Relaxed crystal structures

ZnS (Pnma), relaxed in r2SCAN:
{"group": "Pnma", "cell": {"a": 6.492, "b": 3.931, "c": 6.663}, "sites": [["Zn", "4c", 0.1557, 0.25, 0.6036], ["S", "4c", 0.7835, 0.25, 0.5766]]}

ZnS (C2/m), relaxed in r2SCAN:
{"group": "C2/m", "cell": {"a": 33.144, "b": 3.837, "c": 6.291, "beta": 90.46}, "sites": [["Zn", "4i", 0.0359, 0, 0.8334], ["Zn", "4i", 0.5666, 0, 0.3338], ["Zn", "4i", 0.6328, 0, 0.8391], ["Zn", "4i", 0.1659, 0, 0.338], ["Zn", "4i", 0.2303, 0, 0.8348], ["S", "4i", 0.0349, 0, 0.2092], ["S", "4i", 0.5667, 0, 0.7061], ["S", "4i", 0.6332, 0, 0.211], ["S", "4i", 0.1648, 0, 0.7107], ["S", "4i", 0.2321, 0, 0.2217]]}

BaZn2S3 (Cmcm), relaxed in r2SCAN:
{"group": "Cmcm", "cell": {"a": 9.119, "b": 11.66, "c": 5.373}, "sites": [["Ba", "4c", 0.5, 0.2013, 0.25], ["Zn", "8e", 0.3312, 0.5, 0], ["S", "4c", 0.5, 0.6119, 0.25], ["S", "8g", 0.2099, 0.3728, 0.25]]}

Zn3In2S6 (P3m1), relaxed in r2SCAN:
{"group": "P3m1", "cell": {"a": 3.876, "c": 18.251}, "sites": [["In", "1a", 0, 0, 0.5], ["In", "1b", "1/3", "2/3", 0.112], ["Zn", "1c", "2/3", "1/3", 0.2963], ["Zn", "1b", "1/3", "2/3", 0.7064], ["Zn", "1c", "2/3", "1/3", 0.8734], ["S", "1c", "2/3", "1/3", 0.0572], ["S", "1b", "1/3", "2/3", 0.25], ["S", "1c", "2/3", "1/3", 0.4194], ["S", "1b", "1/3", "2/3", 0.5719], ["S", "1c", "2/3", "1/3", 0.7391], ["S", "1b", "1/3", "2/3", 0.9101]]}

Cs2Zn3S4 (Ibam), relaxed in PBEsol:
{"group": "Ibam", "cell": {"a": 5.772, "b": 11.236, "c": 13.732}, "sites": [["Cs", "8j", 0.2344, 0.3793, 0], ["Zn", "4a", 0, 0, 0.25], ["Zn", "8g", 0, 0.2742, 0.25], ["S", "16k", 0.2203, 0.1333, 0.1554]]}

Cs2Zn3S4 (P42/mcm), relaxed in r2SCAN:
{"group": "P4_2/mcm", "cell": {"a": 5.736, "c": 13.98}, "sites": [["Cs", "4j", 0.2548, 0.2548, 0.5], ["Zn", "2b", 0, 0, 0.25], ["Zn", "4e", 0, 0.5, 0.25], ["S", "8o", 0.2415, 0.2415, 0.1581]]}
